Relaxed crystal structures

TlAgS2 (Pna21), relaxed in r2SCAN+rVV10:
{"group": "Pna2_1", "cell": {"a": 7.166, "b": 8.323, "c": 6.787}, "sites": [["Tl", "4a", 0.079, 0.1267, 0], ["Ag", "4a", 0.0874, 0.625, 0.0016], ["S", "4a", 0.0807, 0.1282, 0.3775], ["S", "4a", 0.0846, 0.6206, 0.3751]]}

TlAuS2 (Cmcm), relaxed in r2SCAN:
{"group": "Cmcm", "cell": {"a": 7.058, "b": 10.754, "c": 6.391}, "sites": [["Au", "4a", 0, 0, 0], ["Tl", "4c", 0, 0.3404, 0.25], ["S", "8g", 0.2253, 0.0659, 0.25]]}

TlAuS2 (P3121), relaxed in r2SCAN+rVV10:
{"group": "P3_121", "cell": {"a": 4.036, "c": 19.633}, "sites": [["Tl", "3a", 0.7624, 0, "1/3"], ["Au", "3b", 0.6344, 0, "5/6"], ["S", "6c", 0.1389, 0.5715, 0.412]]}

TlAuS2 (Pmmm), relaxed in r2SCAN:
{"group": "Pmmm", "cell": {"a": 3.515, "b": 4.318, "c": 6.779}, "sites": [["Tl", "1a", 0, 0, 0], ["Au", "1g", 0, 0.5, 0.5], ["S", "2t", 0.5, 0.5, 0.2668]]}
